Relaxed surfaces of Ti19Zr2Al39 (Pmmm)

Miller indices refer to the conventional cell with roughly a = 4.0 Å, b = 4.0 Å, c = 61.0 Å. A slab's termination, or an adsorbate's site, needn't be the most stable one. Unless it was free, the lattice is the bulk crystal's, which may come from another functional.

A (001) slab (39 Al, 19 Ti and 2 Zr atoms, net moment 1.5 μB), relaxed in r2SCAN with the first 48 atoms held:
60
Lattice="3.9655 0 0 0 3.9656 0 0 0 74.1453" pbc="T T F"
Al 1.983 0 13.534
Al 0 1.983 13.534
Ti 0 0 15.411
Al 1.983 1.983 15.608
Al 0 1.983 17.475
Ti 1.983 0 17.672
Al 0 0 19.55
Al 1.983 1.983 19.55
Ti 1.983 0 21.428
Al 0 1.983 21.63
Al 0 0 23.493
Ti 1.983 1.983 23.693
Al 1.983 0 25.573
Al 0 1.983 25.575
Ti 1.983 1.983 27.452
Al 0 0 27.655
Al 1.983 0 29.519
Ti 0 1.983 29.72
Al 0 0 31.601
Al 1.983 1.983 31.598
Ti 0 1.983 33.482
Al 1.983 0 33.681
Al 1.983 1.983 35.552
Ti 0 0 35.737
Al 1.983 0 37.633
Al 0 1.983 37.633
Zr 0 0 39.637
Al 1.983 1.983 39.975
Ti 1.983 0 42.06
Ti 0 1.983 42.06
Al 1.983 1.983 44.146
Zr 0 0 44.483
Al 1.983 0 46.487
Al 0 1.983 46.487
Ti 0 0 48.383
Al 1.983 1.983 48.568
Al 1.983 0 50.439
Ti 0 1.983 50.639
Al 0 0 52.52
Al 1.983 1.983 52.522
Ti 0 1.983 54.401
Al 1.983 0 54.601
Al 0 0 56.466
Ti 1.983 1.983 56.668
Al 1.983 0 58.547
Al 0 1.983 58.546
Ti 1.983 1.983 60.428
Al 0 0 60.627
Al 1.983 1.983 7.471
Ti 0 0 7.733
Al 0 1.983 9.548
Al 1.983 0 9.552
Al 1.983 1.983 11.545
Ti 0 0 11.566
Al 0 1.983 62.498
Ti 1.983 0 62.687
Al 0 0 64.59
Al 1.983 1.983 64.59
Ti 1.983 0 66.415
Al 0 1.983 66.656

A (001) slab (39 Al, 19 Ti and 2 Zr atoms, net moment 1.8 μB), relaxed in r2SCAN with the first 48 atoms held:
60
Lattice="3.9655 0 0 0 3.9656 0 0 0 74.1498" pbc="T T F"
Al 1.983 1.983 13.523
Ti 0 0 13.719
Al 1.983 0 15.597
Al 0 1.983 15.597
Ti 0 0 17.577
Al 1.983 1.983 17.577
Al 1.983 0 19.557
Al 0 1.983 19.556
Ti 0 0 21.434
Al 1.983 1.983 21.63
Al 0 1.983 23.498
Ti 1.983 0 23.695
Al 0 0 25.573
Al 1.983 1.983 25.573
Ti 1.983 0 27.451
Al 0 1.983 27.653
Al 0 0 29.516
Ti 1.983 1.983 29.716
Al 1.983 0 31.596
Al 0 1.983 31.597
Ti 1.983 1.983 33.475
Al 0 0 33.677
Al 1.983 0 35.542
Ti 0 1.983 35.742
Al 0 0 37.624
Al 1.983 1.983 37.621
Ti 0 1.983 39.504
Al 1.983 0 39.704
Al 1.983 1.983 41.575
Ti 0 0 41.76
Al 1.983 0 43.656
Al 0 1.983 43.656
Zr 0 0 45.66
Al 1.983 1.983 45.997
Ti 1.983 0 48.083
Ti 0 1.983 48.083
Al 1.983 1.983 50.169
Zr 0 0 50.506
Al 1.983 0 52.51
Al 0 1.983 52.51
Ti 0 0 54.406
Al 1.983 1.983 54.591
Al 1.983 0 56.462
Ti 0 1.983 56.661
Al 0 0 58.542
Al 1.983 1.983 58.545
Ti 0 1.983 60.423
Al 1.983 0 60.624
Al 0 1.983 7.493
Ti 1.983 0 7.742
Al 0 0 9.562
Al 1.983 1.983 9.562
Ti 1.983 0 11.465
Al 0 1.983 11.65
Al 0 0 62.494
Ti 1.983 1.983 62.682
Al 1.983 0 64.586
Al 0 1.983 64.586
Ti 1.983 1.983 66.411
Al 0 0 66.651
